Relaxed crystal structures

Sc2TiO5 (Pnma), relaxed in HSE06:
{"group": "Pnma", "cell": {"a": 7.011, "b": 3.493, "c": 14.494}, "sites": [["Sc", "4c", 0.0754, 0.25, 0.095], ["Sc", "4c", 0.1494, 0.25, 0.73], ["Ti", "4c", 0.1265, 0.25, 0.4276], ["O", "4c", 0.2885, 0.25, 0.3291], ["O", "4c", 0.3533, 0.25, 0.5058], ["O", "4c", 0.4207, 0.25, 0.6844], ["O", "4c", 0.434, 0.25, 0.9492], ["O", "4c", 0.3773, 0.25, 0.1504]]}

Sc2TiO5 (Cmc21), relaxed in HSE06:
{"group": "Cmc2_1", "cell": {"a": 3.836, "b": 10.121, "c": 10.228}, "sites": [["Sc", "4a", 0, 0.1372, 0], ["Sc", "4a", 0, 0.1936, 0.3128], ["Ti", "4a", 0, 0.1333, 0.6224], ["O", "4a", 0, 0.0364, 0.182], ["O", "4a", 0, 0.0542, 0.4558], ["O", "4a", 0, 0.2291, 0.8045], ["O", "4a", 0, 0.3003, 0.4956], ["O", "4a", 0, 0.3143, 0.1333]]}
